Relaxed structures: P21/m ZrSe3(001) on P3121 GeO2(10-10)

4 cells of ZrSe3(001) on 3 of GeO2(10-10), with [100] along [0001]; the film is strained by +4.3% and −1.7% in the plane and +0.1% along its normal. The learned potential PET-MAD placed the film on the substrate, for up to three pairs of terminations. DFT then relaxed up to 6 Å on each side of the interface, with the rest of the substrate held and the rest of the film rigid, and the same atoms of each slab alone.

The interface (45 Ge, 90 O, 72 Se and 24 Zr atoms), relaxed in r2SCAN+rVV10:
231
Lattice="0 5.6507 0 -14.7825 0 0 0 0 60.48" pbc="T T F"
O -10.786 3.271 6.544
O -5.859 3.271 6.544
O -0.931 3.271 6.544
O -11.332 0.461 6.581
O -6.404 0.461 6.581
O -1.477 0.461 6.581
Ge -10.633 1.807 7.479
Ge -5.705 1.807 7.479
Ge -0.778 1.807 7.479
Ge -11.415 4.598 7.476
Ge -6.487 4.598 7.476
Ge -1.56 4.598 7.476
O -13.909 1.37 7.829
O -8.982 1.37 7.829
O -4.054 1.37 7.829
O -13.06 4.316 7.959
O -8.132 4.316 7.959
O -3.205 4.316 7.959
Ge -13.865 5.572 8.844
Ge -8.937 5.572 8.844
Ge -4.01 5.572 8.844
O -11.32 2.228 9.023
O -6.392 2.228 9.023
O -1.465 2.228 9.023
O -10.558 4.963 9.004
O -5.631 4.963 9.004
O -0.703 4.963 9.004
O -13.168 0.395 10.352
O -8.24 0.395 10.352
O -3.313 0.395 10.352
Ge -12.126 1.8 10.5
Ge -7.198 1.8 10.5
Ge -2.271 1.8 10.5
O -13.073 3.216 10.849
O -8.146 3.216 10.849
O -3.218 3.216 10.849
O -11.023 1.395 11.804
O -6.095 1.395 11.804
O -1.168 1.395 11.804
O -10.414 4.255 12.155
O -5.486 4.255 12.155
O -0.559 4.255 12.155
Ge -13.682 3.767 12.39
Ge -8.755 3.767 12.39
Ge -3.827 3.767 12.39
Ge -11.219 0 12.846
Ge -6.291 0 12.846
Ge -1.364 0 12.846
O -12.877 5.162 13.081
O -7.95 5.162 13.081
O -3.022 5.162 13.081
O -13.487 2.372 13.432
O -8.559 2.372 13.432
O -3.632 2.372 13.432
O -10.592 0.488 14.4
O -5.665 0.488 14.4
O -0.737 0.488 14.4
Ge -14.519 1.884 14.752
Ge -9.591 1.884 14.752
Ge -4.664 1.884 14.752
O -10.592 3.279 15.103
O -5.665 3.279 15.103
O -0.737 3.279 15.103
O -13.487 1.395 16.071
O -8.559 1.395 16.071
O -3.632 1.395 16.071
O -12.877 4.255 16.423
O -7.95 4.255 16.423
O -3.022 4.255 16.423
Ge -11.219 3.767 16.657
Ge -6.291 3.767 16.657
Ge -1.364 3.767 16.657
Ge -13.682 0 17.114
Ge -8.755 0 17.114
Ge -3.827 0 17.114
O -10.414 5.162 17.348
O -5.486 5.162 17.348
O -0.559 5.162 17.348
O -11.023 2.372 17.7
O -6.095 2.372 17.7
O -1.168 2.372 17.7
O -13.056 0.488 18.667
O -8.129 0.488 18.667
O -3.201 0.488 18.667
Ge -12.055 1.884 19.019
Ge -7.128 1.884 19.019
Ge -2.2 1.884 19.019
O -13.056 3.279 19.371
O -8.129 3.279 19.371
O -3.201 3.279 19.371
O -11.023 1.395 20.338
O -6.095 1.395 20.338
O -1.168 1.395 20.338
O -10.414 4.255 20.69
O -5.486 4.255 20.69
O -0.559 4.255 20.69
Ge -13.682 3.767 20.924
Ge -8.755 3.767 20.924
Ge -3.827 3.767 20.924
Ge -11.179 0.032 21.415
Ge -6.291 0 21.376
Ge -1.376 5.65 21.356
O -12.835 5.12 21.648
O -7.947 5.166 21.598
O -3.025 5.157 21.619
O -13.379 2.247 21.745
O -3.536 2.306 21.943
O -8.763 2.455 22.013
O -5.598 0.361 22.918
O -0.753 0.494 22.897
O -10.629 0.632 22.988
Ge -14.228 1.628 23.113
Ge -4.29 1.464 23.326
Ge -9.613 1.996 23.463
O -0.063 3.124 23.787
O -5.105 2.873 23.979
O -13.106 0.779 24.135
O -8.141 1.381 24.138
O -10.397 3.314 24.394
O -3.378 0.476 24.496
O -7.239 4.32 25.163
Ge -7.702 0.343 25.444
Ge -5.968 3.126 25.463
Ge -0.498 3.196 25.477
O -2.243 3.405 25.565
Ge -13.549 0.293 25.742
Ge -10.484 4.339 25.875
Ge -3.289 4.892 25.857
O -6.499 1.514 26.114
O -14.722 4.716 26.148
O -9.316 5.643 26.117
O -14.522 1.761 26.234
O -12.021 5.158 26.232
O -4.8 4.053 26.42
O -10.272 3.105 27.149
Se -2.808 0.652 28.762
Se -6.482 2.934 28.911
Se -13.833 0.637 28.971
Se -6.528 0.582 29.002
Se -10.206 0.698 28.999
Se -13.893 2.989 28.977
Se -2.786 2.985 28.994
Se -10.209 3.462 28.962
Zr -8.359 1.848 30.533
Zr -4.659 1.762 30.57
Zr -0.93 1.764 30.585
Zr -12.011 1.873 30.558
Se -12.035 4.649 31.482
Se -8.345 4.636 31.469
Se -4.641 4.607 31.459
Se -0.956 4.614 31.458
Se -13.881 1.788 32.567
Se -10.182 1.844 32.565
Se -6.5 1.787 32.555
Se -2.8 1.773 32.556
Zr -13.884 4.615 33.456
Zr -10.189 4.615 33.456
Zr -6.493 4.615 33.456
Zr -2.797 4.615 33.456
Se -12.037 0.166 35.081
Se -8.341 0.166 35.081
Se -4.646 0.166 35.081
Se -0.95 0.166 35.081
Se -12.037 3.462 35.136
Se -8.341 3.462 35.136
Se -4.646 3.462 35.136
Se -0.95 3.462 35.136
Se -13.884 1.668 38.347
Se -10.188 1.668 38.347
Se -6.492 1.668 38.347
Se -2.797 1.668 38.347
Se -13.884 4.961 38.399
Se -10.188 4.961 38.399
Se -6.493 4.961 38.399
Se -2.797 4.961 38.399
Zr -12.036 0.511 40.025
Zr -8.34 0.511 40.025
Zr -4.645 0.511 40.025
Zr -0.949 0.511 40.025
Se -12.036 3.328 40.936
Se -8.34 3.328 40.936
Se -4.644 3.328 40.936
Se -0.949 3.328 40.936
Se -13.884 0.512 42.014
Se -10.188 0.512 42.014
Se -6.492 0.512 42.014
Se -2.797 0.512 42.014
Zr -13.884 3.328 42.926
Zr -10.189 3.328 42.926
Zr -6.493 3.328 42.926
Zr -2.797 3.328 42.926
Se -12.037 2.175 44.606
Se -8.341 2.175 44.606
Se -4.646 2.175 44.606
Se -0.95 2.175 44.606
Se -12.037 4.53 44.551
Se -8.341 4.53 44.551
Se -4.646 4.53 44.551
Se -0.95 4.53 44.551
Se -13.884 0.381 47.817
Se -10.188 0.381 47.817
Se -6.492 0.381 47.817
Se -2.797 0.381 47.817
Se -13.884 3.674 47.869
Se -10.188 3.674 47.869
Se -6.493 3.674 47.869
Se -2.797 3.674 47.869
Zr -12.036 4.875 49.495
Zr -8.34 4.875 49.495
Zr -4.645 4.875 49.495
Zr -0.949 4.875 49.495
Se -12.036 2.045 50.419
Se -8.341 2.045 50.419
Se -4.645 2.045 50.419
Se -0.949 2.045 50.419
Se -13.883 4.875 51.478
Se -10.187 4.875 51.478
Se -6.492 4.875 51.478
Se -2.796 4.875 51.478
Zr -13.887 2.043 52.401
Zr -10.192 2.043 52.401
Zr -6.496 2.043 52.401
Zr -2.8 2.043 52.401
Se -12.044 3.22 54.045
Se -8.348 3.22 54.045
Se -4.653 3.22 54.045
Se -0.957 3.22 54.045
Se -12.034 0.876 54.059
Se -8.339 0.876 54.059
Se -4.643 0.876 54.059
Se -0.947 0.876 54.059

The strained slab of P21/m ZrSe3(001) alone (72 Se and 24 Zr atoms), relaxed in r2SCAN+rVV10:
96
Lattice="0 5.6507 0 -14.7825 0 0 0 0 38.4" pbc="T T F"
Se -13.882 0.395 6.643
Se -10.187 0.394 6.644
Se -6.491 0.395 6.643
Se -2.796 0.395 6.643
Se -13.887 2.747 6.644
Se -10.192 2.747 6.642
Se -6.496 2.747 6.643
Se -2.8 2.747 6.643
Zr -12.037 1.572 8.289
Zr -8.341 1.572 8.289
Zr -4.646 1.571 8.289
Zr -0.95 1.571 8.289
Se -12.037 4.392 9.188
Se -8.341 4.392 9.188
Se -4.646 4.392 9.188
Se -0.95 4.392 9.188
Se -13.884 1.571 10.281
Se -10.189 1.571 10.281
Se -6.493 1.571 10.281
Se -2.797 1.571 10.281
Zr -13.885 4.388 11.178
Zr -10.189 4.388 11.178
Zr -6.493 4.388 11.178
Zr -2.798 4.388 11.178
Se -12.037 5.59 12.802
Se -8.341 5.59 12.802
Se -4.646 5.59 12.802
Se -0.95 5.59 12.802
Se -12.037 3.235 12.858
Se -8.341 3.235 12.858
Se -4.646 3.235 12.858
Se -0.95 3.235 12.858
Se -13.884 1.441 16.069
Se -10.188 1.441 16.069
Se -6.493 1.441 16.069
Se -2.797 1.441 16.069
Se -13.884 4.734 16.121
Se -10.189 4.734 16.121
Se -6.493 4.734 16.121
Se -2.797 4.734 16.121
Zr -12.036 0.284 17.747
Zr -8.341 0.284 17.747
Zr -4.645 0.284 17.747
Zr -0.949 0.284 17.747
Se -12.036 3.101 18.658
Se -8.34 3.101 18.658
Se -4.645 3.101 18.658
Se -0.949 3.101 18.658
Se -13.884 0.285 19.736
Se -10.188 0.285 19.736
Se -6.493 0.285 19.736
Se -2.797 0.285 19.736
Zr -13.885 3.101 20.648
Zr -10.189 3.101 20.648
Zr -6.493 3.101 20.648
Zr -2.798 3.101 20.648
Se -12.037 1.948 22.328
Se -8.341 1.948 22.328
Se -4.646 1.948 22.328
Se -0.95 1.948 22.328
Se -12.037 4.303 22.272
Se -8.341 4.303 22.272
Se -4.646 4.303 22.272
Se -0.95 4.303 22.272
Se -13.884 0.154 25.539
Se -10.188 0.154 25.539
Se -6.493 0.154 25.539
Se -2.797 0.154 25.539
Se -13.884 3.447 25.591
Se -10.189 3.447 25.591
Se -6.493 3.447 25.591
Se -2.797 3.447 25.591
Zr -12.036 4.647 27.217
Zr -8.341 4.647 27.217
Zr -4.645 4.647 27.217
Zr -0.949 4.647 27.217
Se -12.037 1.818 28.141
Se -8.341 1.818 28.141
Se -4.645 1.818 28.141
Se -0.95 1.818 28.141
Se -13.883 4.648 29.199
Se -10.187 4.648 29.199
Se -6.492 4.648 29.199
Se -2.796 4.648 29.199
Zr -13.888 1.816 30.123
Zr -10.192 1.816 30.123
Zr -6.497 1.816 30.123
Zr -2.801 1.816 30.123
Se -12.035 0.649 31.781
Se -8.339 0.649 31.781
Se -4.643 0.649 31.781
Se -0.948 0.649 31.781
Se -12.044 2.993 31.767
Se -8.349 2.993 31.767
Se -4.653 2.993 31.767
Se -0.957 2.993 31.767

The interface (45 Ge, 90 O, 72 Se and 24 Zr atoms), relaxed in r2SCAN+rVV10:
231
Lattice="0 5.6507 0 -14.7825 0 0 0 0 61.44" pbc="T T F"
O -13.5 1.756 6.797
O -8.572 1.756 6.797
O -3.645 1.756 6.797
O -12.903 4.441 7.202
O -7.976 4.441 7.202
O -3.048 4.441 7.202
Ge -13.662 0.377 7.678
Ge -8.735 0.377 7.678
Ge -3.807 0.377 7.678
Ge -11.422 4.082 7.939
Ge -6.495 4.082 7.939
Ge -1.567 4.082 7.939
O -10.382 5.41 8.052
O -5.455 5.41 8.052
O -0.527 5.41 8.052
O -10.991 2.586 8.631
O -6.064 2.586 8.631
O -1.136 2.586 8.631
O -12.956 0.457 9.355
O -8.028 0.457 9.355
O -3.101 0.457 9.355
Ge -12.072 1.862 9.849
Ge -7.145 1.862 9.849
Ge -2.217 1.862 9.849
O -13.056 3.269 10.214
O -8.128 3.269 10.214
O -3.201 3.269 10.214
O -11.03 1.383 11.159
O -6.102 1.383 11.159
O -1.175 1.383 11.159
O -10.408 4.265 11.516
O -5.481 4.265 11.516
O -0.553 4.265 11.516
Ge -13.684 3.767 11.764
Ge -8.756 3.767 11.764
Ge -3.828 3.767 11.764
Ge -11.219 0 12.214
Ge -6.291 0 12.214
Ge -1.364 0 12.214
O -12.877 5.162 12.449
O -7.95 5.162 12.449
O -3.022 5.162 12.449
O -13.487 2.372 12.8
O -8.559 2.372 12.8
O -3.632 2.372 12.8
O -10.592 0.488 13.768
O -5.665 0.488 13.768
O -0.737 0.488 13.768
Ge -14.519 1.884 14.12
Ge -9.591 1.884 14.12
Ge -4.664 1.884 14.12
O -10.592 3.279 14.472
O -5.665 3.279 14.472
O -0.737 3.279 14.472
O -13.487 1.395 15.439
O -8.559 1.395 15.439
O -3.632 1.395 15.439
O -12.877 4.255 15.791
O -7.95 4.255 15.791
O -3.022 4.255 15.791
Ge -11.219 3.767 16.025
Ge -6.291 3.767 16.025
Ge -1.364 3.767 16.025
Ge -13.682 0 16.482
Ge -8.755 0 16.482
Ge -3.827 0 16.482
O -10.414 5.162 16.716
O -5.486 5.162 16.716
O -0.559 5.162 16.716
O -11.023 2.372 17.068
O -6.095 2.372 17.068
O -1.168 2.372 17.068
O -13.056 0.488 18.035
O -8.129 0.488 18.035
O -3.201 0.488 18.035
Ge -12.055 1.884 18.387
Ge -7.128 1.884 18.387
Ge -2.2 1.884 18.387
O -13.056 3.279 18.739
O -8.129 3.279 18.739
O -3.201 3.279 18.739
O -11.023 1.395 19.706
O -6.095 1.395 19.706
O -1.168 1.395 19.706
O -10.414 4.255 20.058
O -5.486 4.255 20.058
O -0.559 4.255 20.058
Ge -13.682 3.767 20.292
Ge -8.755 3.767 20.292
Ge -3.827 3.767 20.292
Ge -11.219 0 20.749
Ge -6.291 0 20.749
Ge -1.364 0 20.749
O -12.877 5.162 20.983
O -7.95 5.162 20.983
O -3.022 5.162 20.983
O -13.487 2.372 21.335
O -8.559 2.372 21.335
O -3.632 2.372 21.335
O -10.607 0.517 22.299
O -5.679 0.518 22.301
O -0.75 0.516 22.298
Ge -14.594 1.948 22.625
Ge -9.661 1.945 22.628
Ge -4.726 1.943 22.634
O -10.704 3.359 22.784
O -5.761 3.367 22.761
O -0.865 3.357 22.766
O -13.765 1.576 24.094
O -8.835 1.552 24.094
O -3.903 1.562 24.105
O -8.081 4.444 24.105
O -3.184 4.44 24.14
O -13.015 4.46 24.123
Ge -1.55 3.847 24.278
Ge -11.388 3.854 24.296
Ge -6.446 3.862 24.269
O -10.572 5.102 25.201
O -5.657 5.102 25.206
O -0.747 5.112 25.166
O -11.439 2.417 25.331
O -6.472 2.406 25.282
O -1.569 2.407 25.311
Ge -8.121 1.959 25.641
Ge -13.887 4.817 25.628
Ge -8.92 4.802 25.63
Ge -13.098 1.98 25.664
Ge -3.22 1.959 25.673
Ge -4.015 4.798 25.672
O -8.261 0.478 26.542
O -13.806 3.32 26.545
O -8.821 3.296 26.531
O -13.274 0.5 26.558
O -3.383 0.486 26.585
O -3.909 3.296 26.578
Se -1.598 1.711 29.442
Se -5.308 5.018 29.445
Se -12.668 1.711 29.502
Se -9 1.712 29.525
Se -5.315 1.718 29.472
Se -12.674 5.009 29.527
Se -9.012 5.011 29.518
Se -1.586 5.011 29.459
Zr -14.536 0.546 31.125
Zr -7.145 0.532 31.134
Zr -3.45 0.538 31.099
Zr -10.84 0.541 31.167
Se -14.538 3.364 32.025
Se -10.841 3.362 32.039
Se -7.143 3.36 32.028
Se -3.449 3.362 32.016
Se -12.703 0.544 33.135
Se -8.982 0.54 33.139
Se -5.285 0.538 33.109
Se -1.611 0.543 33.105
Zr -12.688 3.36 34.015
Zr -8.993 3.36 34.015
Zr -5.297 3.36 34.015
Zr -1.602 3.36 34.015
Se -14.537 4.562 35.64
Se -10.841 4.562 35.64
Se -7.145 4.562 35.64
Se -3.45 4.562 35.64
Se -14.536 2.207 35.695
Se -10.841 2.207 35.695
Se -7.145 2.207 35.695
Se -3.45 2.207 35.695
Se -12.688 0.413 38.906
Se -8.992 0.413 38.906
Se -5.297 0.413 38.906
Se -1.601 0.413 38.906
Se -12.688 3.706 38.958
Se -8.992 3.706 38.958
Se -5.297 3.706 38.958
Se -1.601 3.706 38.958
Zr -14.536 4.906 40.584
Zr -10.84 4.906 40.584
Zr -7.144 4.906 40.584
Zr -3.449 4.906 40.584
Se -14.535 2.073 41.495
Se -10.84 2.073 41.495
Se -7.144 2.073 41.495
Se -3.449 2.073 41.495
Se -12.688 4.908 42.574
Se -8.992 4.908 42.574
Se -5.296 4.908 42.574
Se -1.601 4.908 42.574
Zr -12.688 2.074 43.485
Zr -8.993 2.074 43.485
Zr -5.297 2.074 43.485
Zr -1.602 2.074 43.485
Se -14.537 3.275 45.11
Se -10.841 3.275 45.11
Se -7.145 3.275 45.11
Se -3.45 3.275 45.11
Se -14.536 0.92 45.165
Se -10.841 0.92 45.165
Se -7.145 0.92 45.165
Se -3.45 0.92 45.165
Se -12.688 2.419 48.428
Se -8.992 2.419 48.428
Se -5.297 2.419 48.428
Se -1.601 2.419 48.428
Se -12.688 4.777 48.376
Se -8.992 4.777 48.376
Se -5.297 4.777 48.376
Se -1.601 4.777 48.376
Zr -14.536 3.619 50.054
Zr -10.84 3.619 50.054
Zr -7.144 3.619 50.054
Zr -3.449 3.619 50.054
Se -14.536 0.79 50.978
Se -10.84 0.79 50.978
Se -7.145 0.79 50.978
Se -3.449 0.79 50.978
Se -12.687 3.62 52.037
Se -8.991 3.62 52.037
Se -5.296 3.62 52.037
Se -1.6 3.62 52.037
Zr -12.691 0.788 52.96
Zr -8.996 0.788 52.96
Zr -5.3 0.788 52.96
Zr -1.605 0.788 52.96
Se -14.544 1.965 54.604
Se -10.848 1.965 54.604
Se -7.152 1.965 54.604
Se -3.457 1.965 54.604
Se -14.534 5.271 54.618
Se -10.838 5.271 54.618
Se -7.143 5.271 54.618
Se -3.447 5.271 54.618
